Relaxed surfaces of Co2TeGe3 (P21/c)

Miller indices refer to the conventional cell with roughly a = 10.8 Å, b = 6.1 Å, c = 6.2 Å, beta = 89.5°. A slab's termination, or an adsorbate's site, needn't be the most stable one. Unless it was free, the lattice is the bulk crystal's, which may come from another functional.

A (100) slab with H added as an adsorbate (8 Co, 12 Ge, 1 H and 4 Te atoms, net moment 2.9 μB), relaxed in RPBE with the first 12 atoms held:
25
Lattice="6.1552 0 0 0 6.3876 0 0 0 23.4825" pbc="T T F"
Te 2.322 1.224 5.837
Te 0.756 4.418 5.837
Co 0.032 2.131 6.707
Co 3.045 5.325 6.707
Ge 4.069 3.183 6.999
Ge 5.164 6.377 6.999
Ge 1.345 2.52 8.505
Ge 1.733 5.714 8.505
Co 0.007 0.704 9.215
Co 3.07 3.897 9.215
Ge 4.407 2.085 9.815
Ge 4.826 5.279 9.815
Ge 1.348 1.122 11.166
Ge 1.741 4.324 11.163
Co 6.148 5.711 11.742
Co 3.082 2.521 11.756
Ge 4.447 0.708 12.48
Ge 4.785 3.92 12.479
Ge 0.976 0.096 13.986
Ge 2.085 3.296 14.016
Co 3.051 1.194 14.235
Co 6.118 4.341 14.261
Te 5.395 2.033 15.083
Te 3.841 5.257 15.124
H 2.517 1.648 15.572

A (100) slab with S added as an adsorbate (8 Co, 12 Ge, 1 S and 4 Te atoms, net moment 3.3 μB), relaxed in RPBE with the first 12 atoms held:
25
Lattice="6.1552 0 0 0 6.3876 0 0 0 23.4825" pbc="T T F"
Te 2.322 1.224 5.837
Te 0.756 4.418 5.837
Co 0.032 2.131 6.707
Co 3.045 5.325 6.707
Ge 4.069 3.183 6.999
Ge 5.164 6.377 6.999
Ge 1.345 2.52 8.505
Ge 1.733 5.714 8.505
Co 0.007 0.704 9.215
Co 3.07 3.897 9.215
Ge 4.407 2.085 9.815
Ge 4.826 5.279 9.815
Ge 1.328 1.103 11.123
Ge 1.777 4.371 11.137
Co 3.08 2.523 11.805
Co 6.143 5.68 11.838
Ge 4.348 0.627 12.446
Ge 4.811 3.875 12.554
Ge 1.837 2.883 13.798
Ge 0.946 0.032 13.961
Co 3.092 0.978 14.284
Co 0.029 4.235 14.381
Te 5.296 1.945 15.265
Te 3.866 5.422 15.549
S 1.725 4.008 15.897

A (100) slab with S added as an adsorbate (8 Co, 12 Ge, 1 S and 4 Te atoms, net moment 2.7 μB), relaxed in RPBE with the first 12 atoms held:
25
Lattice="6.1552 0 0 0 6.3876 0 0 0 23.4825" pbc="T T F"
Te 2.322 1.224 5.837
Te 0.756 4.418 5.837
Co 0.032 2.131 6.707
Co 3.045 5.325 6.707
Ge 4.069 3.183 6.999
Ge 5.164 6.377 6.999
Ge 1.345 2.52 8.505
Ge 1.733 5.714 8.505
Co 0.007 0.704 9.215
Co 3.07 3.897 9.215
Ge 4.407 2.085 9.815
Ge 4.826 5.279 9.815
Ge 1.325 1.145 11.155
Ge 1.781 4.345 11.157
Co 3.091 2.505 11.782
Co 0.001 5.712 11.775
Ge 4.392 0.656 12.487
Ge 4.857 3.846 12.453
Ge 1.122 6.277 13.892
Ge 2.083 3.287 13.969
Co 3.082 1.132 14.303
Co 6.088 4.258 14.288
Te 3.873 5.198 15.162
Te 5.482 2.087 15.38
S 3.161 2.129 16.301

A (100) slab with S added as an adsorbate (8 Co, 12 Ge, 1 S and 4 Te atoms, net moment 3.8 μB), relaxed in RPBE with the first 12 atoms held:
25
Lattice="6.1552 0 0 0 6.3876 0 0 0 23.4825" pbc="T T F"
Te 2.322 1.224 5.837
Te 0.756 4.418 5.837
Co 0.032 2.131 6.707
Co 3.045 5.325 6.707
Ge 4.069 3.183 6.999
Ge 5.164 6.377 6.999
Ge 1.345 2.52 8.505
Ge 1.733 5.714 8.505
Co 0.007 0.704 9.215
Co 3.07 3.897 9.215
Ge 4.407 2.085 9.815
Ge 4.826 5.279 9.815
Ge 1.759 4.326 11.137
Ge 1.331 1.137 11.171
Co 6.154 5.697 11.746
Co 3.092 2.524 11.778
Ge 4.86 3.854 12.429
Ge 4.375 0.658 12.525
Ge 1.102 6.325 13.908
Ge 2.202 3.345 14.075
Co 0 4.223 14.246
Co 3.221 0.984 14.492
Te 5.629 1.895 15.111
Te 4.022 5.128 15.247
S 2.486 2.181 16.122

A (100) slab (8 Co, 12 Ge and 4 Te atoms, net moment 3.7 μB), relaxed in RPBE with the first 12 atoms held:
24
Lattice="6.1552 0 0 0 6.3876 0 0 0 23.4825" pbc="T T F"
Te 2.322 1.224 5.837
Te 0.756 4.418 5.837
Co 0.032 2.131 6.707
Co 3.045 5.325 6.707
Ge 4.069 3.183 6.999
Ge 5.164 6.377 6.999
Ge 1.345 2.52 8.505
Ge 1.733 5.714 8.505
Co 0.007 0.704 9.215
Co 3.07 3.897 9.215
Ge 4.407 2.085 9.815
Ge 4.826 5.279 9.815
Ge 1.332 1.125 11.168
Ge 1.747 4.318 11.169
Co 3.085 2.508 11.768
Co 6.149 5.702 11.766
Ge 4.426 0.694 12.48
Ge 4.811 3.886 12.479
Ge 0.992 0.033 13.985
Ge 2.093 3.226 13.988
Co 3.113 1.085 14.277
Co 6.128 4.28 14.274
Te 5.403 1.995 15.142
Te 3.838 5.187 15.144
